Relaxed structures from a DFT study of Al on Lu's site paired with one Lu vacancy in Al3Lu (Pm-3m)

They can include metastable forms and reference structures, such as a clean host or a free molecule. Learned potentials proposed many of the starting structures, and made any amorphous part.

A periodic cell (Al82Lu25), relaxed in r2SCAN:
107
Lattice="12.4798 0 0 0 12.4798 0 0 0 12.4798" pbc="T T T"
Lu 4.188 0.001 -0.001
Lu 8.287 0.001 -0.001
Al 2.009 2.012 0.017
Al 10.465 2.014 0.016
Al 6.237 2.089 0
Lu 4.143 4.147 0.008
Lu 8.331 4.147 0.007
Lu 12.478 4.192 -0.001
Al 2.086 6.241 0.001
Al 6.237 6.241 0
Al 10.39 6.241 0
Lu 4.144 8.335 0.008
Lu 8.331 8.335 0.008
Lu 12.478 8.289 -0.001
Al 6.237 10.393 0
Al 2.007 10.471 0.017
Al 10.467 10.47 0.017
Al 12.475 0.004 0.066
Al 1.99 0.001 2.087
Al 6.237 0.001 2.084
Al 10.484 0.001 2.087
Al 12.477 1.994 2.089
Al 4.143 2.06 2.079
Al 8.332 2.06 2.079
Al 2.057 4.146 2.08
Al 10.418 4.146 2.08
Al 6.237 4.159 2.079
Al 4.156 6.241 2.079
Al 8.319 6.241 2.079
Al 12.477 6.241 2.085
Al 2.057 8.336 2.079
Al 6.237 8.322 2.079
Al 10.418 8.336 2.079
Al 4.142 10.422 2.079
Al 8.332 10.421 2.079
Al 12.477 10.488 2.087
Al 1.986 1.988 4.141
Al 10.489 1.989 4.141
Lu 4.144 4.147 4.15
Lu 8.331 4.147 4.15
Lu 4.144 8.335 4.15
Lu 8.332 8.335 4.15
Al 1.985 10.493 4.141
Al 10.49 10.493 4.141
Lu 4.166 0.001 4.156
Lu 8.31 0.001 4.156
Al 6.238 2.082 4.16
Lu 12.477 4.168 4.156
Al 2.079 6.241 4.16
Al 6.238 6.241 4.151
Al 10.397 6.241 4.16
Lu 12.478 8.313 4.156
Al 6.238 10.4 4.16
Al 2.007 0.001 6.165
Al 6.238 0.001 6.244
Al 10.468 0.001 6.165
Al 12.477 2.01 6.165
Al 4.145 2.068 6.23
Al 8.33 2.068 6.23
Al 2.065 4.148 6.229
Al 10.41 4.149 6.23
Al 6.237 4.151 6.236
Al 4.148 6.241 6.236
Al 8.327 6.241 6.236
Al 12.478 6.241 6.244
Al 2.065 8.333 6.229
Al 6.238 8.331 6.236
Al 10.41 8.333 6.229
Al 4.145 10.414 6.229
Al 8.33 10.414 6.229
Al 12.477 10.472 6.165
Lu 4.144 0.001 8.323
Lu 8.331 0.001 8.323
Lu 12.477 0.001 8.303
Al 2.056 2.059 8.317
Al 6.237 2.075 8.314
Al 10.419 2.06 8.317
Lu 4.14 4.143 8.318
Lu 8.335 4.143 8.318
Lu 12.477 4.147 8.322
Al 2.072 6.241 8.314
Al 6.237 6.241 8.32
Al 10.403 6.241 8.314
Lu 4.14 8.338 8.318
Lu 8.335 8.338 8.318
Lu 12.478 8.334 8.322
Al 2.056 10.422 8.317
Al 6.238 10.407 8.314
Al 10.419 10.422 8.316
Al 6.237 0.001 10.388
Al 4.144 2.07 10.409
Al 8.331 2.071 10.408
Al 2.067 4.147 10.408
Al 10.408 4.148 10.408
Al 6.237 4.158 10.4
Al 4.154 6.241 10.4
Al 8.32 6.241 10.4
Al 12.478 6.241 10.388
Al 2.067 8.335 10.409
Al 6.237 8.324 10.4
Al 10.408 8.335 10.409
Al 4.144 10.411 10.409
Al 8.331 10.411 10.409
Al 2.006 0.001 10.469
Al 10.469 0.001 10.467
Al 12.477 2.01 10.468
Al 12.477 10.472 10.469

A periodic cell (Al82Lu25), relaxed in r2SCAN:
107
Lattice="12.4798 0 0 0 12.4798 0 0 0 12.4798" pbc="T T T"
Lu 4.183 0.008 0.007
Lu 8.294 0.008 0.007
Al 12.477 0.031 0.03
Al 2.014 2.033 0.006
Al 10.462 2.034 0.006
Al 6.238 2.093 0.004
Lu 4.148 4.154 0.004
Lu 8.328 4.154 0.004
Al 2.078 6.231 0.009
Al 6.238 6.238 0.004
Al 10.399 6.231 0.009
Lu 4.144 8.319 0.008
Lu 8.333 8.319 0.008
Lu 12.478 8.282 0.002
Al 6.238 10.392 0.002
Al 2.013 10.462 0
Al 10.464 10.461 0
Al 2.013 0.006 2.032
Al 10.463 0.006 2.033
Al 12.478 10.455 2.017
Al 6.238 0.004 2.092
Al 4.141 2.08 2.08
Al 8.335 2.081 2.08
Al 12.478 2.084 2.084
Al 1.996 4.156 2.142
Al 6.238 4.16 2.074
Al 10.481 4.156 2.142
Al 4.148 6.229 2.087
Al 8.329 6.229 2.087
Al 2.058 8.317 2.08
Al 6.238 8.315 2.079
Al 10.419 8.318 2.08
Al 4.147 10.41 2.072
Al 8.329 10.41 2.072
Al 12.478 6.169 2.159
Lu 4.148 0.004 4.154
Lu 8.328 0.004 4.154
Al 1.995 2.142 4.155
Al 6.238 2.074 4.16
Al 10.481 2.142 4.155
Lu 4.16 4.15 4.15
Lu 8.317 4.151 4.15
Al 2.009 6.172 4.162
Al 6.238 6.242 4.151
Al 10.468 6.172 4.162
Lu 4.148 8.325 4.151
Lu 8.329 8.325 4.151
Lu 12.478 8.336 4.152
Al 2.072 10.409 4.15
Al 6.238 10.403 4.161
Al 10.405 10.408 4.15
Lu 12.478 12.465 4.192
Al 2.078 0.01 6.23
Al 6.238 0.004 6.238
Al 10.399 0.01 6.23
Al 4.148 2.087 6.229
Al 8.329 2.088 6.229
Al 12.478 2.159 6.169
Al 2.009 4.162 6.172
Al 6.238 4.152 6.241
Al 10.467 4.162 6.172
Al 4.142 6.228 6.228
Al 8.335 6.228 6.228
Al 12.478 6.171 6.171
Al 2.066 8.307 6.229
Al 6.238 8.322 6.238
Al 10.411 8.307 6.229
Al 4.157 10.403 6.237
Al 8.32 10.402 6.237
Al 12.478 10.39 6.241
Lu 4.144 0.008 8.319
Lu 8.333 0.008 8.319
Lu 12.478 0.002 8.282
Al 2.058 2.08 8.317
Al 6.238 2.079 8.315
Al 10.418 2.08 8.317
Lu 4.148 4.151 8.324
Lu 8.329 4.151 8.324
Lu 12.478 4.153 8.336
Al 2.066 6.229 8.307
Al 6.238 6.238 8.322
Al 10.411 6.229 8.307
Lu 4.141 8.32 8.32
Lu 8.335 8.32 8.32
Lu 12.478 8.321 8.32
Al 2.065 10.409 8.327
Al 6.238 10.401 8.316
Al 10.411 10.409 8.327
Al 6.238 0.003 10.392
Al 4.147 2.073 10.41
Al 8.329 2.073 10.41
Al 2.072 4.151 10.408
Al 6.238 4.161 10.403
Al 10.405 4.151 10.408
Al 4.157 6.237 10.402
Al 8.32 6.237 10.402
Al 12.478 6.241 10.389
Al 2.065 8.328 10.408
Al 6.238 8.317 10.401
Al 10.412 8.328 10.408
Al 4.144 10.41 10.41
Al 8.333 10.41 10.41
Al 2.012 0 10.461
Al 10.463 0 10.461
Al 12.478 2.018 10.454
Al 12.478 10.46 10.459
Lu 12.478 4.193 12.465

A periodic cell (Al82Lu25), relaxed in r2SCAN:
107
Lattice="12.4798 0 0 0 12.4798 0 0 0 12.4798" pbc="T T T"
Al 10.476 2.01 0.008
Al 6.244 2.071 0.006
Al 2.085 6.207 0.014
Al 6.247 6.218 0
Al 10.407 6.208 0.008
Lu 4.151 8.297 0.004
Lu 8.343 8.296 0.007
Al 2.032 10.438 0.001
Al 6.247 10.369 0.003
Lu 8.301 12.468 0.002
Al 2.022 0.003 2.014
Al 0.025 2.019 2.011
Al 0.006 10.439 2.016
Al 10.475 12.469 2.024
Al 4.13 2.054 2.071
Al 8.343 2.063 2.069
Al 2.044 4.107 2.074
Al 6.24 4.138 2.069
Al 10.493 4.134 2.139
Al 4.155 6.205 2.083
Al 8.339 6.205 2.084
Al 2.065 8.299 2.07
Al 6.246 8.298 2.076
Al 10.43 8.293 2.078
Al 4.162 10.391 2.069
Al 8.335 10.391 2.07
Al 6.243 12.458 2.088
Al 0.007 6.142 2.154
Al 10.499 2.129 4.149
Al 0.242 3.877 4.118
Lu 4.154 4.121 4.147
Lu 8.305 4.125 4.145
Al 6.241 6.221 4.144
Lu 0.013 8.333 4.147
Lu 4.144 8.302 4.145
Lu 8.341 8.301 4.145
Al 2.081 10.419 4.148
Al 10.414 10.395 4.145
Lu 4.152 12.466 4.145
Lu 8.341 12.475 4.147
Al 6.217 2.053 4.155
Al 2.012 6.138 4.158
Al 10.507 6.119 4.157
Al 6.247 10.381 4.155
Lu 0.024 12.473 4.183
Al 2.097 0.009 6.229
Al 0.023 2.116 6.225
Al 4.133 2.056 6.224
Al 8.335 2.071 6.226
Al 2.035 4.126 6.219
Al 6.24 4.13 6.235
Al 10.48 4.143 6.168
Al 0.003 6.141 6.162
Al 4.147 6.208 6.222
Al 8.348 6.205 6.219
Al 2.071 8.288 6.225
Al 6.246 8.306 6.228
Al 10.421 8.286 6.219
Al 0.008 10.38 6.232
Al 4.172 10.386 6.229
Al 8.326 10.382 6.226
Al 6.243 12.456 6.228
Al 10.411 12.471 6.22
Al 6.243 2.058 8.301
Al 10.425 2.064 8.302
Lu 4.151 4.128 8.316
Lu 8.337 4.133 8.318
Al 2.071 6.208 8.292
Al 6.244 6.217 8.313
Al 10.418 6.209 8.294
Lu 0.004 8.303 8.315
Lu 4.148 8.299 8.311
Lu 8.346 8.298 8.307
Al 2.078 10.392 8.31
Al 6.248 10.379 8.3
Al 10.418 10.39 8.314
Lu 0.005 12.462 8.28
Lu 4.158 12.463 8.321
Lu 8.341 12.469 8.308
Al 2.07 2.052 8.352
Lu 0.004 4.136 8.362
Al 4.161 2.049 10.403
Al 8.33 2.053 10.403
Al 2.087 4.13 10.404
Al 6.245 4.14 10.395
Al 10.404 4.129 10.403
Al 0.007 6.229 10.386
Al 4.166 6.215 10.395
Al 8.325 6.219 10.395
Al 2.075 8.313 10.402
Al 6.248 8.288 10.393
Al 10.415 8.309 10.402
Al 0.006 10.437 10.45
Al 4.149 10.386 10.402
Al 8.348 10.389 10.402
Al 2.033 12.453 10.448
Al 6.249 12.467 10.385
Al 10.462 12.46 10.448
Al 0.005 1.989 10.452
Al 2.024 2.003 12.445
Lu 0.005 4.172 12.435
Lu 4.157 4.133 12.474
Lu 8.337 4.135 12.478
Lu 0.005 8.264 12.476
Al 10.462 10.435 12.476
Al 0 12.45 12.474
Lu 4.198 12.462 12.472

A periodic cell (Al82Lu25), relaxed in r2SCAN:
107
Lattice="12.4798 0 0 0 12.4798 0 0 0 12.4798" pbc="T T T"
Al 2.031 2.03 0.027
Al 6.238 2.095 0.004
Lu 8.324 4.16 0.009
Al 10.397 6.236 0.014
Al 6.245 6.251 0.005
Lu 4.142 8.336 0.011
Lu 8.334 8.326 0.024
Lu 12.474 8.294 0.003
Al 6.231 10.393 0.002
Al 10.433 10.446 0.011
Al 2.028 10.459 0.019
Al 12.332 1.878 1.852
Al 2.102 4.306 2.017
Al 10.426 12.434 2.012
Al 1.965 12.463 2.049
Al 6.233 0.017 2.085
Al 4.116 2.087 2.086
Al 8.363 2.068 2.071
Al 10.507 4.146 2.146
Al 6.252 4.153 2.071
Al 4.179 6.249 2.065
Al 8.338 6.226 2.093
Al 12.469 6.175 2.146
Al 2.052 8.3 2.082
Al 6.239 8.325 2.087
Al 10.433 8.32 2.091
Al 4.141 10.422 2.078
Al 8.319 10.422 2.082
Al 12.473 10.459 2.06
Lu 1.657 2.234 4.025
Lu 4.179 0.001 4.149
Lu 4.192 4.196 4.147
Al 2.019 10.474 4.149
Al 12.369 12.409 4.088
Lu 8.33 0.019 4.16
Al 6.247 2.085 4.157
Al 10.636 2.106 4.151
Lu 8.347 4.135 4.151
Al 1.984 6.111 4.174
Al 6.261 6.245 4.154
Al 10.491 6.155 4.167
Lu 0.011 8.309 4.162
Lu 4.133 8.316 4.152
Lu 8.339 8.328 4.153
Al 6.243 10.4 4.163
Al 10.449 10.435 4.16
Al 1.95 0.047 6.15
Al 6.23 0.016 6.238
Al 10.45 -0.001 6.224
Al 4.058 2.094 6.194
Al 8.367 2.083 6.232
Al 6.245 4.146 6.243
Al 2.029 4.182 6.249
Al 10.485 4.157 6.188
Al 4.147 6.237 6.243
Al 8.342 6.225 6.229
Al 12.469 6.173 6.201
Al 2.059 8.306 6.229
Al 6.236 8.331 6.23
Al 10.42 8.318 6.227
Al 4.133 10.416 6.224
Al 8.328 10.415 6.231
Al 0.001 10.462 6.198
Al 12.409 2.037 6.307
Lu 4.129 0.01 8.311
Lu 8.324 0.008 8.323
Al 2.045 2.069 8.328
Al 6.231 2.08 8.305
Al 10.418 2.07 8.341
Lu 4.149 4.149 8.329
Lu 8.332 4.148 8.32
Al 2.067 6.234 8.312
Al 6.238 6.244 8.308
Al 10.405 6.237 8.312
Lu 4.131 8.335 8.306
Lu 8.339 8.331 8.304
Lu 12.473 8.336 8.324
Al 2.058 10.421 8.309
Al 6.23 10.407 8.306
Al 10.401 10.412 8.313
Lu 12.468 4.16 8.38
Lu 12.463 12.458 8.369
Al 4.151 2.072 10.403
Al 8.295 2.081 10.407
Al 2.082 4.148 10.414
Al 6.244 4.175 10.393
Al 10.389 4.156 10.418
Al 8.321 6.245 10.399
Al 12.474 6.25 10.398
Al 4.156 6.253 10.393
Al 2.071 8.338 10.405
Al 6.236 8.325 10.395
Al 10.398 8.324 10.409
Al 4.145 10.412 10.401
Al 8.319 10.402 10.406
Al 6.226 12.474 10.383
Al 0.003 2.016 10.489
Al 12.467 10.431 10.455
Al 2.035 12.478 10.465
Al 10.433 12.475 10.471
Al 10.421 2.029 12.44
Al 12.462 12.395 12.442
Lu 4.19 0.006 12.475
Lu 4.178 4.167 12.457
Lu 12.477 4.198 12.46
Al 2.09 6.249 12.466
Lu 8.265 12.477 12.473

A periodic cell (Al82Lu25), relaxed in r2SCAN:
107
Lattice="12.4798 0 0 0 12.4798 0 0 0 12.4798" pbc="T T T"
Al 2.019 2.03 0.003
Al 6.236 2.091 0.005
Lu 4.147 4.153 0.006
Lu 8.313 4.156 0.004
Al 2.08 6.231 0.015
Al 6.234 6.241 0.005
Al 10.382 6.239 0.012
Lu 4.141 8.318 0.014
Lu 8.332 8.324 0.023
Al 6.238 10.386 0.008
Al 10.44 10.445 0.01
Al 2.027 10.451 0.001
Al 12.439 12.431 0
Al 12.396 2.023 1.901
Al 1.994 12.429 1.968
Al 6.247 0.012 2.079
Al 4.1 2.059 2.097
Al 8.361 2.067 2.069
Al 6.236 4.147 2.077
Al 1.979 4.151 2.123
Al 10.446 4.156 2.077
Al 0.003 6.194 2.118
Al 4.142 6.233 2.089
Al 8.331 6.226 2.089
Al 2.053 8.344 2.077
Al 6.236 8.319 2.088
Al 10.432 8.323 2.086
Al 4.153 10.412 2.061
Al 8.336 10.424 2.081
Al 12.464 10.471 2.063
Al 10.486 12.464 2.062
Lu 1.689 1.899 4.123
Al 10.658 2.01 4.122
Lu 8.345 4.127 4.149
Al 12.39 4.199 4.143
Al 6.249 6.246 4.15
Al 10.514 10.509 4.137
Al 1.957 10.576 4.129
Lu 8.341 0.017 4.155
Al 6.25 2.075 4.159
Lu 4.183 4.16 4.151
Al 2.035 6.188 4.164
Al 10.453 6.203 4.164
Lu 0.014 8.338 4.155
Lu 8.347 8.33 4.15
Lu 4.128 8.35 4.15
Al 6.262 10.397 4.164
Lu 4.199 12.442 4.155
Al 6.249 0.01 6.248
Al 10.488 0.002 6.172
Al 4.086 2.064 6.206
Al 8.365 2.077 6.234
Al 1.975 4.133 6.178
Al 6.236 4.143 6.238
Al 10.436 4.174 6.235
Al 0.005 6.188 6.204
Al 4.136 6.232 6.226
Al 8.339 6.227 6.226
Al 2.06 8.343 6.229
Al 6.238 8.328 6.229
Al 10.425 8.323 6.223
Al 8.338 10.416 6.228
Al 12.472 10.467 6.188
Al 12.377 2.146 6.325
Al 4.163 10.404 6.25
Al 2.068 12.413 6.27
Lu 4.159 0.001 8.342
Lu 8.336 0.006 8.321
Al 2.052 2.073 8.316
Al 6.236 2.077 8.312
Al 10.415 2.078 8.345
Lu 4.138 4.145 8.315
Lu 8.318 4.15 8.32
Al 2.066 6.231 8.302
Al 6.233 6.24 8.315
Al 10.396 6.24 8.299
Lu 4.135 8.321 8.309
Lu 8.342 8.33 8.3
Lu 12.476 8.326 8.323
Al 2.069 10.411 8.331
Al 6.241 10.398 8.302
Al 10.414 10.414 8.32
Lu 12.472 12.47 8.332
Lu 12.463 4.178 8.403
Al 4.149 2.079 10.408
Al 8.294 2.077 10.407
Al 2.09 4.155 10.41
Al 6.229 4.171 10.398
Al 10.373 4.155 10.409
Al 4.161 6.237 10.399
Al 8.304 6.247 10.398
Al 12.465 6.266 10.391
Al 2.071 8.322 10.408
Al 6.237 8.312 10.397
Al 10.397 8.339 10.408
Al 4.142 10.397 10.408
Al 8.335 10.403 10.407
Al 6.243 12.472 10.388
Al 2.023 0.003 10.465
Al 0.002 2.007 10.469
Al 12.476 10.452 10.465
Al 10.445 12.477 10.463
Lu 12.463 4.215 12.412
Lu 4.201 -0.001 12.464
Lu 8.284 0.002 12.475
Al 10.444 2.031 12.462
Lu 12.473 8.282 12.478

A periodic cell (Al82Lu25), relaxed in r2SCAN:
107
Lattice="12.4798 0 0 0 12.4798 0 0 0 12.4798" pbc="T T T"
Al 6.237 2.094 0.002
Al 2.079 6.234 0.014
Al 6.23 6.249 0.01
Al 10.386 6.239 0.011
Lu 4.135 8.326 0.018
Lu 8.331 8.324 0.024
Al 6.231 10.388 0.009
Al 10.441 10.445 0.012
Al 2.026 10.458 0.019
Al 2.011 2.033 0.061
Al 10.434 12.46 1.949
Al 12.349 2.004 1.968
Al 10.396 4.16 2.012
Al 1.979 12.437 2.02
Al 6.254 0.008 2.08
Al 4.154 2.073 2.081
Al 8.367 2.077 2.054
Al 2.003 4.217 2.099
Al 6.251 4.157 2.072
Al 4.152 6.241 2.08
Al 8.328 6.227 2.086
Al 12.473 6.174 2.132
Al 2.045 8.329 2.08
Al 6.236 8.323 2.094
Al 10.435 8.322 2.08
Al 4.147 10.42 2.069
Al 8.332 10.423 2.079
Al 12.465 10.482 2.057
Al 12.05 0.268 4.111
Lu 1.834 2.04 4.076
Al 12.056 3.838 4.11
Lu 4.211 4.182 4.148
Al 1.94 10.598 4.136
Lu 8.364 0.025 4.154
Al 6.285 2.081 4.162
Lu 8.367 4.13 4.152
Al 1.984 6.12 4.167
Al 6.261 6.248 4.151
Al 10.481 6.176 4.166
Lu 0.013 8.326 4.161
Lu 4.123 8.341 4.152
Lu 8.354 8.328 4.152
Al 6.265 10.398 4.164
Al 10.48 10.463 4.152
Lu 4.224 12.456 4.155
Al 6.252 0.006 6.247
Al 4.106 2.078 6.21
Al 8.371 2.075 6.248
Al 12.38 2.059 6.237
Al 1.985 4.155 6.186
Al 6.248 4.151 6.241
Al 0.002 6.166 6.202
Al 4.138 6.234 6.232
Al 8.339 6.226 6.23
Al 2.055 8.326 6.231
Al 6.235 8.33 6.224
Al 10.427 8.321 6.234
Al 4.144 10.412 6.24
Al 8.332 10.415 6.234
Al 12.476 10.476 6.205
Al 1.993 12.472 6.204
Al 10.421 4.16 6.282
Al 10.418 12.473 6.283
Lu 4.144 0.006 8.328
Lu 8.321 0 8.342
Al 2.045 2.069 8.279
Al 6.234 2.077 8.311
Lu 4.141 4.146 8.319
Lu 8.317 4.152 8.331
Al 2.062 6.227 8.297
Al 6.23 6.243 8.309
Al 10.405 6.236 8.303
Lu 4.129 8.327 8.305
Lu 8.34 8.328 8.303
Lu 12.478 8.334 8.332
Al 2.063 10.42 8.316
Al 6.232 10.399 8.302
Al 10.407 10.41 8.321
Al 10.412 2.068 8.359
Lu 12.468 4.151 8.389
Lu 12.468 12.468 8.366
Al 4.143 2.077 10.405
Al 8.293 2.078 10.407
Al 2.083 4.143 10.408
Al 6.223 4.174 10.394
Al 10.378 4.155 10.408
Al 4.151 6.244 10.397
Al 8.31 6.25 10.396
Al 12.469 6.255 10.391
Al 2.071 8.33 10.409
Al 6.229 8.317 10.396
Al 10.397 8.331 10.411
Al 4.139 10.403 10.406
Al 8.327 10.398 10.409
Al 6.227 12.472 10.387
Al 2.033 0.009 10.466
Al 0.001 2.013 10.477
Al 12.473 10.452 10.476
Al 10.442 12.478 10.477
Al 10.436 2.037 12.448
Lu 12.466 4.206 12.423
Lu 4.196 0.004 12.469
Lu 4.154 4.158 12.477
Lu 8.3 4.166 12.463
Lu 12.474 8.287 12.477
Al 0.001 12.456 12.473
Lu 8.268 12.477 12.462
